Relaxed point defects in TeSe2Mg3 (Immm)

Each is one defect in a periodic cell, named by the atoms that it adds and removes. Nearby atoms may have rearranged, and its site needn't be the most stable one. Unless it was free, the lattice is the bulk crystal's, which may come from another functional.

Mg in place of one Se atom (Mg25Se15Te8, charge +4), relaxed in r2SCAN+rVV10:
48
Lattice="7.9274 0 -5.6363 -7.9274 0 -5.6363 0 11.9315 0" pbc="T T T"
Te -1.869 5.847 -8.747
Te 1.878 5.854 -8.73
Se -1.971 1.956 -8.54
Se 1.966 1.956 -8.539
Mg -3.954 8.188 -8.458
Mg 0.001 8.188 -8.549
Mg 3.946 8.189 -8.456
Se -1.982 9.932 -8.471
Se 1.978 9.937 -8.47
Mg -0.005 11.861 -8.492
Mg -3.951 3.704 -8.438
Mg 3.948 3.701 -8.438
Mg -0.002 3.632 -8.225
Mg -1.819 5.974 -5.711
Mg 1.816 5.967 -5.7
Mg -1.843 9.812 -5.656
Mg 1.845 9.815 -5.664
Mg -5.904 9.896 -5.659
Mg 5.906 9.885 -5.654
Te -0.004 0.022 -5.634
Mg -5.721 1.928 -5.631
Mg 5.72 1.927 -5.632
Mg -1.938 2.025 -5.621
Mg 1.932 2.018 -5.623
Se -3.742 3.839 -5.632
Se 3.73 3.836 -5.63
Se -0.007 4.007 -5.646
Mg -4.984 5.967 -5.605
Mg 4.974 5.961 -5.613
Se 0.003 7.863 -5.621
Se -3.698 8.021 -5.635
Se 3.704 8.025 -5.632
Se -7.919 8.309 -5.639
Te -3.86 11.843 -5.641
Te 3.864 11.842 -5.641
Mg -0.002 3.61 -3.089
Mg 0.004 8.22 -2.803
Se -1.996 9.931 -2.806
Se 1.993 9.938 -2.81
Mg -3.969 11.87 -2.823
Mg -0.003 11.856 -2.779
Mg 3.969 11.871 -2.824
Se -1.978 1.955 -2.737
Se 1.974 1.959 -2.734
Te -1.887 5.832 -2.523
Te 1.893 5.838 -2.523
Mg -0.004 5.892 -0.285
Te -0.003 0.176 -0.002

Mg in place of one Se atom (Mg25Se15Te8, charge +3, atomic moments summing to 0.3 μB), loosely relaxed in r2SCAN+rVV10:
48
Lattice="7.9274 0 -5.6363 -7.9274 0 -5.6363 0 11.9315 0" pbc="T T T"
Te 0 0.08 -11.265
Te -1.957 5.901 -8.581
Te 1.964 5.903 -8.562
Se -1.956 1.973 -8.529
Se 1.95 1.968 -8.528
Mg 0.003 8.124 -8.499
Se -1.957 9.939 -8.475
Se 1.957 9.943 -8.473
Mg -0.004 11.884 -8.471
Mg -3.955 3.712 -8.436
Mg 3.947 3.711 -8.441
Mg -3.943 8.195 -8.423
Mg 3.942 8.198 -8.419
Mg -0.001 3.73 -8.322
Mg -1.99 2.087 -5.691
Mg 1.98 2.074 -5.693
Se -0.008 3.996 -5.68
Mg -1.864 5.988 -5.665
Mg 1.855 5.983 -5.656
Te -0.007 0.042 -5.619
Mg -5.803 2.005 -5.647
Mg 5.797 2.001 -5.647
Se -3.851 3.915 -5.619
Se 3.835 3.899 -5.612
Mg 5.15 6.038 -5.561
Mg -5.171 6.067 -5.552
Se 0.002 7.905 -5.609
Se -7.906 7.979 -5.641
Se -3.764 8.046 -5.612
Se 3.774 8.04 -5.614
Mg -5.95 9.812 -5.636
Mg -1.874 9.831 -5.634
Mg 1.876 9.83 -5.632
Mg 5.962 9.797 -5.635
Te -3.911 11.884 -5.645
Te 3.911 11.875 -5.645
Mg -0.002 3.585 -3.145
Se -1.979 1.951 -2.751
Mg 0.005 8.177 -2.813
Se -1.974 9.93 -2.781
Se 1.977 9.935 -2.784
Mg -3.965 11.867 -2.828
Mg -0.002 11.87 -2.773
Mg 3.969 11.868 -2.83
Se 1.97 1.949 -2.748
Te -1.956 5.863 -2.638
Te 1.959 5.864 -2.637
Mg -0.004 5.461 -0.589

Mg in place of one Te atom (Mg25Se16Te7, charge +2), loosely relaxed in r2SCAN+rVV10:
48
Lattice="7.9274 0 -5.6363 -7.9274 0 -5.6363 0 11.9315 0" pbc="T T T"
Se -1.913 1.938 -8.59
Se -1.921 9.991 -8.593
Se 2 1.952 -8.507
Mg 0.022 3.811 -8.464
Te -1.98 5.966 -8.485
Te 1.972 5.966 -8.492
Mg 0.017 8.12 -8.471
Se 1.994 9.981 -8.507
Mg -3.934 11.929 -8.459
Mg 0.127 0.003 -8.366
Mg -3.965 3.833 -8.442
Mg -3.968 8.099 -8.442
Mg 5.754 2.517 -5.652
Mg 1.965 9.758 -5.652
Te -3.985 0.003 -5.649
Mg -5.886 2.21 -5.641
Mg -1.977 2.155 -5.645
Mg 1.967 2.164 -5.637
Se -7.916 3.943 -5.643
Se -3.915 3.979 -5.646
Se -0.029 3.96 -5.644
Se 3.809 4.063 -5.644
Mg -5.937 5.968 -5.644
Mg -1.972 5.966 -5.642
Mg 1.816 5.963 -5.642
Mg 5.944 5.962 -5.644
Se 3.806 7.854 -5.642
Se -3.917 7.96 -5.643
Se -0.034 7.969 -5.645
Mg 5.738 9.403 -5.648
Mg -5.891 9.726 -5.648
Mg -1.98 9.778 -5.636
Te 0.026 11.926 -5.632
Te 4.13 11.924 -5.643
Mg 7.225 11.918 -5.622
Mg 0.119 0.003 -2.894
Mg -3.93 0.001 -2.833
Se 2 1.948 -2.778
Mg -3.962 3.833 -2.846
Mg 0.023 3.812 -2.822
Te -1.977 5.965 -2.801
Te 1.97 5.967 -2.792
Mg -3.965 8.097 -2.844
Mg 0.018 8.12 -2.829
Se 1.991 9.986 -2.778
Se -1.917 1.946 -2.708
Se -1.925 9.984 -2.704
Se 0.005 7.991 -0.009

Mg in place of one Te atom (Mg25Se16Te7, charge +4), loosely relaxed in r2SCAN+rVV10:
48
Lattice="7.9274 0 -5.6363 -7.9274 0 -5.6363 0 11.9315 0" pbc="T T T"
Se -1.789 1.89 -8.838
Se -1.818 10.031 -8.826
Se 2.029 1.966 -8.599
Se 2.007 9.97 -8.612
Mg 0.082 3.855 -8.524
Te -1.956 5.957 -8.518
Te 2.009 5.971 -8.512
Mg 0.066 8.075 -8.525
Mg 0.366 0.012 -8.214
Mg 5.87 2.74 -5.779
Mg 5.852 9.185 -5.79
Te -3.995 0.002 -5.687
Mg -5.763 2.34 -5.657
Se -0.033 3.943 -5.688
Se -7.817 4.014 -5.687
Se -3.816 3.999 -5.692
Se 3.822 4.083 -5.653
Mg -5.87 5.962 -5.685
Mg -1.922 5.967 -5.677
Mg 1.833 5.961 -5.678
Mg 6.004 5.971 -5.659
Se 3.809 7.844 -5.659
Se -7.817 7.923 -5.686
Se -3.827 7.933 -5.694
Se -0.031 7.984 -5.686
Mg -5.767 9.6 -5.659
Te 3.746 11.923 -5.707
Te -0.089 -0.001 -5.615
Mg 1.945 2.237 -5.603
Mg 1.939 9.691 -5.602
Mg -1.977 2.17 -5.363
Mg -1.976 9.76 -5.394
Mg 6.164 11.921 -4.763
Mg 0.114 0 -2.913
Mg 3.952 3.875 -2.855
Te 2.005 5.974 -2.851
Mg 3.96 8.057 -2.864
Mg -3.919 11.925 -2.873
Mg -3.971 3.866 -2.826
Mg 0.055 3.871 -2.835
Te -1.97 5.961 -2.823
Mg -3.971 8.068 -2.838
Mg 0.04 8.059 -2.838
Mg 3.769 11.922 -2.818
Se 1.966 1.957 -2.732
Se 1.95 9.971 -2.723
Se -1.876 1.901 -2.618
Se -1.887 10.029 -2.63

Mg in place of one Te atom (Mg25Se16Te7, charge +3, atomic moments summing to 0.3 μB), loosely relaxed in r2SCAN+rVV10:
48
Lattice="7.9274 0 -5.6363 -7.9274 0 -5.6363 0 11.9315 0" pbc="T T T"
Se -1.833 1.88 -8.741
Se -1.854 10.042 -8.741
Se 2.021 1.963 -8.555
Se 2.004 9.975 -8.562
Mg 0.04 3.827 -8.52
Te -1.97 5.963 -8.509
Te 1.986 5.966 -8.528
Mg 0.031 8.106 -8.518
Mg 0.355 0.011 -8.122
Mg 5.808 2.608 -5.809
Mg 5.794 9.316 -5.807
Te -3.981 0.001 -5.695
Mg -5.828 2.274 -5.658
Se -0.027 3.947 -5.693
Se -3.869 3.988 -5.69
Mg -5.917 5.965 -5.693
Mg -1.948 5.966 -5.671
Mg 1.827 5.961 -5.688
Mg 5.97 5.964 -5.658
Se -3.873 7.945 -5.689
Se 3.812 7.853 -5.652
Se -0.03 7.979 -5.69
Mg -5.834 9.658 -5.659
Te 3.984 11.927 -5.701
Mg 1.965 2.195 -5.603
Se 3.821 4.07 -5.649
Mg 1.959 9.732 -5.607
Mg -1.975 2.161 -5.48
Mg -1.977 9.768 -5.476
Te -0.01 11.93 -5.51
Mg 6.604 11.923 -4.833
Mg -3.916 0.001 -2.889
Mg 0.044 3.842 -2.857
Mg -3.97 3.865 -2.857
Te 1.99 5.967 -2.851
Mg -3.975 8.069 -2.859
Mg 0.037 8.089 -2.855
Mg 3.895 11.927 -2.852
Mg 3.958 3.848 -2.843
Te -1.976 5.964 -2.83
Mg 3.958 8.086 -2.843
Mg 0.053 0.002 -2.704
Se 1.984 1.949 -2.747
Se -1.926 1.958 -2.73
Se -1.938 9.971 -2.73
Se 1.971 9.984 -2.742
Se 0.049 7.96 -0.05
Se 0.056 3.97 -0.049

Mg in place of one Te atom (Mg25Se16Te7, charge -1, atomic moments summing to 0.3 μB), relaxed in r2SCAN+rVV10:
48
Lattice="7.9274 0 -5.6363 -7.9274 0 -5.6363 0 11.9315 0" pbc="T T T"
Mg 0.046 0 -8.555
Mg -3.934 11.922 -8.455
Se 1.996 1.991 -8.403
Mg -3.987 3.82 -8.398
Mg 0.011 3.809 -8.388
Te -1.985 5.963 -8.44
Te 1.99 5.959 -8.433
Mg -3.968 8.108 -8.447
Mg 0.019 8.126 -8.421
Se -1.99 9.917 -8.366
Se 2.006 9.948 -8.402
Se -2.009 2.011 -8.35
Te 0.031 -0.001 -5.708
Mg 7.545 0.022 -5.75
Mg -6.194 9.815 -5.657
Mg 2.023 9.773 -5.665
Te 4.28 0.005 -5.64
Mg -6.178 2.138 -5.594
Mg -2.03 2.174 -5.612
Mg 2.013 2.158 -5.635
Se -4.05 3.991 -5.64
Se -0.007 3.987 -5.635
Se 3.962 4.027 -5.646
Se 7.909 4.136 -5.635
Mg -5.907 5.957 -5.633
Mg -2.035 5.972 -5.642
Mg 1.933 5.967 -5.634
Mg 5.918 5.975 -5.644
Se -7.874 7.793 -5.64
Se -4.027 7.933 -5.65
Se -0.001 7.949 -5.64
Se 3.989 7.915 -5.635
Mg 6.045 9.549 -5.619
Mg -2.033 9.76 -5.643
Te -4.194 11.923 -5.647
Mg 6.005 2.394 -5.468
Se -2 1.991 -2.932
Se 1.996 1.985 -2.889
Mg -3.967 8.124 -2.892
Mg 0.009 8.124 -2.867
Se -1.984 9.922 -2.914
Se 2.004 9.941 -2.905
Mg 0.093 11.901 -2.923
Mg -3.917 0 -2.832
Mg -3.956 3.799 -2.836
Mg -0.016 3.78 -2.831
Te -1.985 5.971 -2.845
Te 1.975 5.955 -2.842

One Te vacancy (Mg48Se32Te15, charge +2), relaxed in r2SCAN+rVV10:
95
Lattice="7.9274 0 -11.2725 7.9274 0 11.2725 7.9274 -11.9315 0" pbc="T T T"
Se 13.928 -10.001 -8.535
Se 9.854 -1.931 -8.535
Mg 11.889 -8.116 -8.448
Te 13.874 -5.989 -8.448
Te 9.908 -5.942 -8.448
Mg 11.894 -3.816 -8.448
Mg 7.927 0 -8.299
Mg 13.872 -9.772 -5.603
Mg 17.838 -9.772 -5.604
Se 11.891 -7.967 -5.637
Se 15.855 -7.965 -5.624
Mg 9.899 -5.966 -5.636
Mg 13.883 -5.966 -5.637
Se 7.927 -3.967 -5.624
Se 11.891 -3.966 -5.637
Mg 5.944 -2.16 -5.604
Mg 9.91 -2.16 -5.602
Te 3.964 0 -5.636
Te 7.928 0 -5.565
Se 13.859 -9.946 -2.786
Se 17.851 -9.946 -2.786
Mg 7.927 -8.128 -2.847
Mg 11.893 -8.116 -2.825
Mg 15.855 -8.113 -2.814
Te 9.908 -5.989 -2.825
Te 13.873 -5.943 -2.825
Mg 7.927 -3.818 -2.814
Mg 11.888 -3.815 -2.825
Mg 15.854 -3.804 -2.847
Se 5.931 -1.985 -2.786
Se 9.923 -1.985 -2.785
Mg 3.985 0 -2.819
Mg 7.927 0 -2.781
Mg 11.869 0 -2.819
Se 9.855 -10 -2.738
Se 13.927 -1.932 -2.738
Mg 13.87 -9.757 0
Mg 17.839 -9.757 0
Mg 10.039 -9.623 -0.001
Mg 21.67 -9.623 0
Se 7.928 -8.039 0
Se 11.94 -7.891 0
Se 15.854 -7.92 0
Se 19.77 -7.892 0
Mg 5.974 -5.974 0
Mg 9.88 -5.974 0
Mg 13.901 -5.957 0
Mg 17.808 -5.958 0
Se 4.012 -4.04 0
Se 7.927 -4.012 0
Se 11.842 -4.04 0
Se 15.854 -3.892 0
Mg 2.111 -2.308 0
Mg 13.743 -2.309 -0.001
Mg 5.943 -2.175 0
Mg 9.911 -2.175 0
Te 3.809 0 0
Te 7.927 0 0
Te 12.046 0 -0.001
Se 9.855 -10 2.738
Se 13.927 -1.931 2.738
Se 13.859 -9.946 2.785
Se 17.851 -9.946 2.785
Mg 7.927 -8.128 2.846
Mg 11.893 -8.117 2.825
Mg 15.855 -8.113 2.813
Te 9.909 -5.989 2.824
Te 13.873 -5.943 2.824
Mg 7.927 -3.818 2.813
Mg 11.889 -3.815 2.825
Mg 15.854 -3.803 2.847
Se 5.931 -1.985 2.785
Se 9.923 -1.985 2.785
Mg 3.985 0 2.818
Mg 7.927 0 2.78
Mg 11.87 0 2.818
Mg 13.871 -9.772 5.602
Mg 17.838 -9.772 5.603
Se 11.891 -7.966 5.636
Se 15.855 -7.965 5.624
Mg 9.899 -5.965 5.636
Mg 13.883 -5.966 5.636
Se 7.927 -3.967 5.624
Se 11.891 -3.965 5.636
Mg 5.944 -2.16 5.603
Mg 9.91 -2.159 5.603
Te 3.963 0 5.636
Te 7.927 0 5.564
Mg 7.927 0 8.299
Mg 11.888 -8.116 8.448
Te 13.874 -5.989 8.447
Te 9.908 -5.943 8.448
Mg 11.893 -3.815 8.448
Se 13.928 -10 8.535
Se 9.854 -1.931 8.535

Te in place of one Mg atom (Mg47Se32Te17, charge +2), relaxed in r2SCAN+rVV10:
96
Lattice="7.9274 0 -11.2725 7.9274 0 11.2725 7.9274 -11.9315 0" pbc="T T T"
Se 13.835 -10.002 -8.453
Mg 11.831 -8.179 -8.453
Te 9.929 -5.972 -8.454
Te 13.813 -5.985 -8.454
Mg 11.78 -3.713 -8.454
Se 9.877 -1.949 -8.454
Mg 7.926 -0.036 -8.453
Se 15.852 -7.936 -5.653
Se 11.886 -3.998 -5.659
Te 15.854 -11.922 -5.635
Mg 13.84 -9.811 -5.572
Mg 17.866 -9.811 -5.571
Se 11.891 -7.965 -5.645
Mg 9.907 -5.971 -5.638
Mg 13.814 -5.942 -5.597
Se 7.926 -4 -5.647
Mg 5.962 -2.163 -5.619
Mg 9.889 -2.164 -5.619
Te 11.891 -0.023 -5.639
Mg 7.925 -8.156 -3.015
Se 9.898 -9.965 -2.823
Se 13.88 -9.964 -2.811
Se 17.826 -9.964 -2.81
Mg 11.889 -8.147 -2.817
Te 9.898 -5.998 -2.822
Te 13.88 -5.998 -2.81
Te 17.827 -5.998 -2.81
Mg 7.925 -3.829 -2.827
Mg 11.889 -3.824 -2.817
Mg 15.853 -3.829 -2.808
Se 5.944 -2.007 -2.819
Se 9.907 -2.008 -2.819
Se 13.872 -2.008 -2.816
Mg 3.962 -0.035 -2.817
Mg 7.925 -0.03 -2.817
Mg 11.889 -0.035 -2.817
Mg 15.853 -8.156 -2.62
Mg 9.939 -9.811 -0.063
Mg 21.768 -9.811 -0.064
Te 7.925 -11.923 0.001
Mg 13.864 -9.803 0.011
Mg 17.843 -9.803 0.011
Se 11.889 -7.965 0.011
Se 19.819 -7.965 0.011
Se 7.927 -7.936 0.02
Mg 13.872 -5.971 0.004
Mg 17.835 -5.971 0.005
Mg 5.886 -5.942 -0.038
Mg 9.966 -5.942 -0.037
Se 3.959 -3.997 0.024
Se 7.926 -4.028 0.027
Se 11.893 -3.998 0.025
Se 15.853 -4 0.012
Mg 1.962 -2.163 -0.016
Mg 5.958 -2.181 -0.019
Mg 9.894 -2.182 -0.019
Mg 13.89 -2.164 -0.016
Te 3.964 -0.022 0.005
Te 7.926 -0.022 0.003
Te 11.888 -0.023 0.005
Se 15.853 -7.965 0.06
Se 9.944 -10.002 2.818
Se 13.879 -9.989 2.819
Se 17.827 -9.989 2.818
Mg 11.948 -8.179 2.819
Mg 15.853 -8.156 2.819
Te 7.926 -8.035 2.819
Te 9.967 -5.985 2.819
Te 13.85 -5.972 2.819
Mg 7.926 -3.815 2.819
Mg 15.853 -3.814 2.819
Mg 11.999 -3.714 2.819
Se 5.948 -2.045 2.82
Se 9.904 -2.045 2.819
Se 13.901 -1.949 2.819
Mg 4.071 -0.1 2.82
Mg 11.779 -0.101 2.819
Mg 7.925 -0.03 2.819
Mg 13.863 -9.802 5.626
Mg 17.843 -9.803 5.627
Se 11.887 -7.965 5.627
Se 15.853 -7.964 5.577
Mg 13.872 -5.971 5.633
Se 7.926 -4.028 5.611
Se 11.892 -3.997 5.613
Te 7.926 -0.021 5.635
Te 11.888 -0.022 5.633
Mg 9.965 -5.942 5.676
Mg 5.958 -2.182 5.657
Mg 9.894 -2.181 5.656
Se 13.88 -9.964 8.449
Te 13.88 -5.998 8.447
Mg 11.889 -8.147 8.455
Mg 11.89 -3.825 8.455
Se 9.908 -2.007 8.457
Mg 7.926 -0.03 8.455

One Mg vacancy (Mg47Se32Te16, charge -2), relaxed in r2SCAN+rVV10:
95
Lattice="7.9274 0 -11.2725 7.9274 0 11.2725 7.9274 -11.9315 0" pbc="T T T"
Mg 15.844 -11.93 -8.456
Mg 11.887 -8.123 -8.453
Mg 11.887 -3.81 -8.453
Se 13.867 -9.955 -8.43
Te 9.909 -5.967 -8.411
Te 13.851 -5.967 -8.448
Se 9.908 -1.985 -8.443
Mg 13.872 -9.775 -5.637
Mg 17.836 -9.756 -5.647
Se 11.9 -7.956 -5.626
Se 15.844 -7.956 -5.647
Mg 13.872 -5.967 -5.637
Se 7.917 -3.977 -5.626
Se 11.901 -3.977 -5.626
Mg 5.945 -2.159 -5.637
Mg 9.909 -2.177 -5.626
Te 7.939 -0.001 -5.637
Te 11.878 -0.001 -5.637
Mg 9.909 -5.967 -5.531
Mg 11.9 -11.93 -2.818
Se 9.909 -9.962 -2.816
Se 13.878 -9.955 -2.843
Se 17.836 -9.948 -2.831
Mg 15.858 -8.123 -2.82
Te 13.894 -5.966 -2.826
Mg 15.858 -3.81 -2.82
Se 5.939 -1.979 -2.844
Se 9.908 -1.972 -2.816
Se 13.878 -1.979 -2.844
Mg 7.917 -0.004 -2.818
Mg 11.9 -0.004 -2.818
Mg 7.952 -8.09 -2.745
Mg 11.865 -8.091 -2.745
Te 9.909 -5.967 -2.747
Mg 7.952 -3.843 -2.745
Mg 11.865 -3.843 -2.745
Te 15.874 -11.911 -0.001
Te 19.797 -11.91 -0.001
Mg 13.897 -9.786 0
Mg 21.775 -9.786 -0.001
Mg 9.908 -9.676 -0.001
Mg 17.836 -9.745 -0.001
Se 7.825 -8.036 0
Se 11.993 -8.037 -0.001
Se 15.874 -7.929 0
Se 19.799 -7.929 0
Mg 6.084 -5.967 0
Mg 13.733 -5.967 -0.001
Mg 17.836 -5.967 -0.001
Se 3.944 -4.005 0
Se 15.873 -4.005 0
Se 7.825 -3.898 0
Se 11.992 -3.897 -0.001
Mg 9.908 -2.258 0
Mg 1.981 -2.189 0
Mg 5.92 -2.148 -0.001
Mg 13.897 -2.148 -0.001
Te 0.019 -0.023 -0.001
Te 3.943 -0.023 -0.001
Mg 7.952 -8.09 2.744
Mg 11.865 -8.09 2.744
Te 9.908 -5.966 2.747
Mg 7.952 -3.843 2.744
Mg 11.865 -3.843 2.744
Mg 11.9 -11.93 2.816
Se 9.909 -9.963 2.815
Se 13.878 -9.955 2.842
Se 17.836 -9.948 2.83
Mg 15.858 -8.123 2.82
Te 13.894 -5.967 2.824
Mg 15.857 -3.81 2.82
Se 5.939 -1.978 2.843
Se 9.908 -1.971 2.815
Se 13.878 -1.978 2.842
Mg 7.917 -0.004 2.816
Mg 11.9 -0.004 2.816
Mg 9.909 -5.967 5.53
Mg 13.872 -9.774 5.636
Mg 17.836 -9.757 5.646
Se 11.901 -7.956 5.626
Se 15.844 -7.956 5.646
Mg 13.872 -5.967 5.636
Se 7.917 -3.977 5.626
Se 11.901 -3.977 5.625
Mg 5.945 -2.159 5.636
Mg 9.908 -2.177 5.625
Te 7.938 0 5.636
Te 11.879 -0.001 5.635
Se 13.867 -9.955 8.429
Te 9.909 -5.967 8.409
Te 13.851 -5.967 8.447
Se 9.908 -1.985 8.442
Mg 15.844 -11.93 8.455
Mg 11.887 -8.123 8.452
Mg 11.887 -3.81 8.452
